Relaxed structures: In0.1875Ga0.8125As0.25Sb0.75/AlAs on In0.49Ga0.51As(001)

Each layer is strained to the substrate's lattice, and an alloy is one quasirandom cell.

Bulk In0.1875Ga0.8125As0.25Sb0.75, strained in its (001) plane (4 As, 13 Ga, 3 In and 12 Sb atoms), relaxed in r2SCAN+rVV10:
32
Lattice="8.2929 0 0 0 8.2929 0 0 0 12.5297" pbc="T T T"
Ga 0.031 4.04 0.668
Ga 4.126 4.022 0.696
In 0.104 0.091 0.775
Ga 4.038 0.121 0.798
Sb 6.231 4.012 2.206
Sb 6.142 0.137 2.335
Sb 2.078 4.114 2.298
As 2.148 0.055 2.412
Ga 2.124 6.294 3.791
Ga 2.028 2.029 3.902
In 6.175 6.179 3.867
Ga 6.288 2.121 3.992
As 0.028 2.147 5.36
Sb 0.108 6.145 5.443
Sb 4.137 2.077 5.481
Sb 4.044 6.238 5.585
In 0.01 0.121 6.996
Ga 0.034 4.02 6.971
Ga 4.136 0.054 7.12
Ga 4.119 4.112 7.082
Sb 2.061 4.065 8.636
Sb 6.231 4.087 8.612
Sb 6.167 0.049 8.73
Sb 2.125 0.059 8.747
Ga 2.088 6.176 10.147
Ga 6.194 6.192 10.173
Ga 2.087 2.1 10.35
Ga 6.182 2.09 10.363
As 0.015 2.134 11.682
Sb 0.011 6.15 11.685
As 4.104 2.062 11.779
Sb 4.123 6.222 11.79

A superlattice of the two layers (24 Al, 30 As, 19 Ga, 5 In and 18 Sb atoms), relaxed in r2SCAN:
96
Lattice="8.2929 0 0 0 8.2929 0 0 0 35.2034" pbc="T T T"
Ga 0.039 4.134 0.698
Ga 4.121 4.107 0.706
In 0.104 0.002 0.807
Ga 4.043 0.045 0.847
Sb 6.228 4.05 2.22
Sb 2.084 4.143 2.325
As 2.146 0.02 2.444
Sb 6.149 0.104 2.373
Ga 2.125 6.288 3.849
Ga 2.027 2.026 3.898
In 6.172 6.171 3.933
Ga 6.287 2.128 3.981
As 0.025 2.148 5.364
Sb 4.138 2.077 5.482
Sb 0.11 6.14 5.491
Sb 4.04 6.235 5.635
In 0.005 0.13 7.019
Ga 0.035 4.007 6.998
Ga 4.135 0.064 7.14
Ga 4.117 4.097 7.106
Sb 6.229 4.081 8.631
Sb 2.061 4.057 8.659
Sb 6.161 0.05 8.755
Sb 2.125 0.062 8.769
Ga 2.09 6.173 10.165
Ga 6.186 6.186 10.194
Ga 2.088 2.099 10.375
Ga 6.179 2.093 10.382
As 0.012 2.132 11.692
Sb 0.008 6.143 11.697
As 4.105 2.072 11.803
Sb 4.12 6.209 11.822
Ga 0.027 4.031 13.209
In 0.098 0.089 13.309
Ga 4.035 0.124 13.335
Ga 4.126 4.014 13.281
Sb 6.254 3.991 14.777
As 2.141 0.065 14.937
Sb 6.14 0.14 14.866
Sb 2.049 4.103 14.859
Ga 2.09 6.309 16.308
In 6.198 6.187 16.393
Ga 2.008 2.012 16.465
Ga 6.323 2.09 16.563
As 0.04 2.055 17.992
Sb 4.139 2.083 18.001
Sb 0.109 6.238 18.001
Sb 4.033 6.221 18.05
Al 0.021 0.101 19.503
Al 0.043 4.046 19.472
Al 4.137 0.022 19.608
Al 4.11 4.134 19.613
As 2.051 0.036 20.944
As 6.252 0.019 20.904
As 6.256 4.135 20.873
As 2.04 4.117 20.953
Al 6.25 6.217 22.25
Al 2.067 2.074 22.333
Al 6.23 2.084 22.281
Al 2.05 6.225 22.273
As 4.155 6.22 23.605
As 4.161 2.078 23.653
As 8.283 2.078 23.673
As 8.29 6.222 23.655
Al 8.289 0 25.018
Al 4.152 4.158 25.002
Al 8.291 4.153 25.022
Al 4.153 8.287 24.999
As 2.077 0 26.369
As 2.079 4.152 26.373
As 6.217 4.153 26.376
As 6.219 8.292 26.373
Al 2.075 2.075 27.737
Al 6.221 2.074 27.732
Al 2.073 6.223 27.739
Al 6.221 6.224 27.734
As 4.152 2.071 29.094
As 8.29 2.078 29.108
As 4.152 6.228 29.089
As 8.288 6.219 29.101
Al 4.157 4.152 30.439
Al 4.151 -0.001 30.461
Al 8.282 4.154 30.479
Al 8.288 8.289 30.466
As 2.097 4.159 31.793
As 6.194 4.153 31.849
As 2.076 8.283 31.814
As 6.217 8.29 31.841
Al 2.082 2.084 33.132
Al 6.202 2.068 33.204
Al 2.099 6.21 33.182
Al 6.191 6.229 33.226
As 4.101 2.042 34.547
As 0.033 2.139 34.474
As 0.019 6.149 34.499
As 4.122 6.251 34.625
